Relaxed crystal structures

FeP3N6 (P-62c), relaxed in r2SCAN+rVV10:
{"group": "P-62c", "cell": {"a": 7.171, "c": 5.227}, "sites": [["Fe", "2a", 0, 0, 0], ["P", "6h", 0.124, 0.4283, 0.25], ["N", "6g", 0.2695, 0, 0], ["N", "6h", 0.1023, 0.6372, 0.25]]}

FeP3N6 (Fdd2), relaxed in r2SCAN+rVV10:
{"group": "Fdd2", "cell": {"a": 19.149, "b": 6.544, "c": 7.058}, "sites": [["Fe", "8a", 0, 0, 0.5], ["P", "8a", 0, 0, 0.0821], ["P", "16b", 0.0853, 0.7309, 0.3073], ["N", "16b", 0.0654, 0.9483, 0.2163], ["N", "16b", 0.2303, 0.4482, 0.2027], ["N", "16b", 0.4099, 0.9691, 0.167]]}

FeP3N6 (I-42d), relaxed in r2SCAN+rVV10:
{"group": "I-42d", "cell": {"a": 4.494, "c": 21.481}, "sites": [["Fe", "4b", 0, 0, 0.5], ["P", "4a", 0, 0, 0], ["P", "8c", 0, 0, 0.3365], ["N", "16e", 0.2607, 0.1716, 0.0397], ["N", "8d", 0.671, 0.25, 0.125]]}

FeP3N6 (P-1), relaxed in r2SCAN+rVV10:
{"group": "P-1", "cell": {"a": 8.075, "b": 8.118, "c": 8.144, "alpha": 108.34, "beta": 107.87, "gamma": 107.12}, "sites": [["Fe", "2i", 0.9339, 0.5574, 0.7762], ["Fe", "2i", 0.7736, 0.94, 0.5441], ["P", "2i", 0.6132, 0.2161, 0.4157], ["P", "2i", 0.4204, 0.6181, 0.2052], ["P", "2i", 0.2182, 0.4337, 0.6241], ["P", "2i", 0.2861, 0.8692, 0.0998], ["P", "2i", 0.106, 0.2854, 0.8731], ["P", "2i", 0.8623, 0.0964, 0.2695], ["N", "2i", 0.9371, 0.6931, 0.6126], ["N", "2i", 0.6165, 0.9399, 0.6848], ["N", "2i", 0.6998, 0.6096, 0.933], ["N", "2i", 0.0916, 0.4096, 0.7462], ["N", "2i", 0.7449, 0.0943, 0.4036], ["N", "2i", 0.4127, 0.7533, 0.103], ["N", "2i", 0.259, 0.938, 0.937], ["N", "2i", 0.934, 0.2729, 0.9412], ["N", "2i", 0.9477, 0.9355, 0.2758], ["N", "2i", 0.6628, 0.3512, 0.3189], ["N", "2i", 0.3234, 0.6547, 0.3582], ["N", "2i", 0.3527, 0.3209, 0.6595]]}

FeP3N6 (Pna21), relaxed in r2SCAN+rVV10:
{"group": "Pna2_1", "cell": {"a": 4.891, "b": 19.174, "c": 4.801}, "sites": [["Fe", "4a", 0.0767, 0.8743, 0.99], ["P", "4a", 0.0701, 0.0399, -0.0036], ["P", "4a", 0.0556, 0.3745, -0.0232], ["P", "4a", 0.0616, 0.7106, -0.009], ["N", "4a", 0.0099, 0.0334, 0.3341], ["N", "4a", 0.0713, 0.3543, 0.3125], ["N", "4a", 0.0118, 0.6943, 0.3092], ["N", "4a", 0.1095, 0.2167, 0.4129], ["N", "4a", 0.1257, 0.5583, 0.4249], ["N", "4a", 0.1273, 0.8964, 0.3844]]}

FeP3N6 (Ibam), relaxed in r2SCAN+rVV10:
{"group": "Ibam", "cell": {"a": 10.474, "b": 4.632, "c": 8.647}, "sites": [["Fe", "4d", 0.5, 0, 0], ["P", "4a", 0, 0, 0.25], ["P", "8j", 0.1748, 0.9044, 0], ["N", "8j", 0.1873, 0.2493, 0], ["N", "16k", 0.0855, 0.7824, 0.1432]]}

FeP3N6 (Ibam), relaxed in r2SCAN+rVV10:
{"group": "Ibam", "cell": {"a": 10.276, "b": 4.736, "c": 8.777}, "sites": [["Fe", "4d", 0.5, 0, 0], ["P", "4a", 0, 0, 0.25], ["P", "8j", 0.1746, 0.9191, 0], ["N", "8j", 0.1844, 0.2616, 0], ["N", "16k", 0.0887, 0.7943, 0.1437]]}

FeP3N6 (P43212), relaxed in r2SCAN+rVV10:
{"group": "P4_32_12", "cell": {"a": 7.206, "c": 9.161}, "sites": [["Fe", "4a", 0.1669, 0.1669, 0.5], ["P", "8b", 0.3352, 0.1201, 0.235], ["P", "4a", 0.4106, 0.4106, 0], ["N", "8b", 0.4258, 0.12, 0.402], ["N", "8b", 0.1237, 0.1191, 0.2993], ["N", "8b", 0.3684, 0.3066, 0.1493]]}

FeP3N6 (P1), relaxed in r2SCAN+rVV10:
{"group": "P1", "cell": {"a": 5.208, "b": 4.952, "c": 5.151, "alpha": 88.46, "beta": 91.2, "gamma": 119.69}, "sites": [["Fe", "1a", 0.98, 0, 0.045], ["P", "1a", 0.49, 0.0362, -0.0034], ["P", "1a", 0.0171, 0.5179, 0.6546], ["P", "1a", 0.5152, 0.5332, 0.3578], ["N", "1a", 0.3863, 0.2542, 0.1423], ["N", "1a", 0.7929, 0.2076, 0.83], ["N", "1a", 0.8399, 0.6011, 0.44], ["N", "1a", 0.1733, 0.8159, 0.8534], ["N", "1a", 0.2632, 0.444, 0.5609], ["N", "1a", 0.5971, 0.8554, 0.1979]]}

FeP3N6 (C2), relaxed in r2SCAN+rVV10:
{"group": "C2", "cell": {"a": 8.366, "b": 4.637, "c": 11.559, "beta": 96}, "sites": [["Fe", "4c", 0.6835, 0.99, 0.7802], ["P", "4c", -0.0045, 0.0088, 0.6244], ["P", "4c", 0.333, -0.0365, 0.9606], ["P", "4c", 0.6682, 0.0151, 0.2906], ["N", "4c", 0.9819, 0.2883, 0.7162], ["N", "4c", 0.2928, 0.1883, 0.064], ["N", "4c", 0.6583, 0.3026, 0.3651], ["N", "4c", 0.1641, 0.8394, 0.6748], ["N", "4c", 0.3227, 0.1506, 0.8402], ["N", "2a", 0, 0.3148, 0], ["N", "2b", 0, 0.1424, 0.5]]}

FeP3N6 (P42/nmc), relaxed in r2SCAN+rVV10:
{"group": "P4_2/nmc", "origin": 1, "cell": {"a": 13.437, "c": 4.696}, "sites": [["Fe", "8g", 0, 0.228, 0.4665], ["P", "8f", 0.1051, 0.1051, 0], ["P", "16h", 0.1058, 0.3134, 0.9056], ["N", "8g", 0, 0.1108, 0.1874], ["N", "8g", 0, 0.3544, 0.794], ["N", "16h", 0.1078, 0.198, 0.78], ["N", "16h", 0.1176, 0.3106, 0.2504]]}

FeP3N6 (P63mc), relaxed in r2SCAN+rVV10:
{"group": "P6_3mc", "cell": {"a": 8.408, "c": 4.772}, "sites": [["Fe", "2b", "1/3", "2/3", 0.985], ["P", "6c", 0.4442, 0.5558, 0.4436], ["N", "6c", 0.2304, 0.7696, 0.341], ["N", "6c", 0.4569, 0.5431, 0.7853]]}

FeP3N6 (Ibam), relaxed in r2SCAN+rVV10:
{"group": "Ibam", "cell": {"a": 10.085, "b": 4.588, "c": 8.742}, "sites": [["Fe", "4d", 0.5, 0, 0], ["P", "4a", 0, 0, 0.25], ["P", "8j", 0.1736, 0.9223, 0], ["N", "8j", 0.1782, 0.2766, 0], ["N", "16k", 0.089, 0.7854, 0.1428]]}

FeP3N6 (Pna21), relaxed in r2SCAN+rVV10:
{"group": "Pna2_1", "cell": {"a": 14.44, "b": 6.455, "c": 4.738}, "sites": [["Fe", "4a", 0.3434, 0.6139, 0], ["P", "4a", 0.0184, 0.1343, 0.0199], ["P", "4a", 0.3568, 0.1165, 0.036], ["P", "4a", 0.6872, 0.1271, 0.0167], ["N", "4a", 0.0294, 0.0605, 0.3522], ["N", "4a", 0.3285, 0.0872, 0.3625], ["N", "4a", 0.6713, 0.0987, 0.3563], ["N", "4a", 0.0369, 0.6582, 0.4836], ["N", "4a", 0.3735, 0.6701, 0.407], ["N", "4a", 0.7044, 0.6783, 0.4398]]}

FeP3N6 (P43212), relaxed in r2SCAN+rVV10:
{"group": "P4_32_12", "cell": {"a": 4.793, "c": 18.952}, "sites": [["Fe", "4a", 0.102, 0.102, 0], ["P", "4a", 0.6937, 0.6937, 0], ["P", "8b", 0.152, 0.3104, 0.1642], ["N", "8b", 0.1115, 0.2166, 0.4338], ["N", "8b", 0.1313, 0.259, 0.7676], ["N", "8b", 0.1879, 0.7079, 0.6581]]}
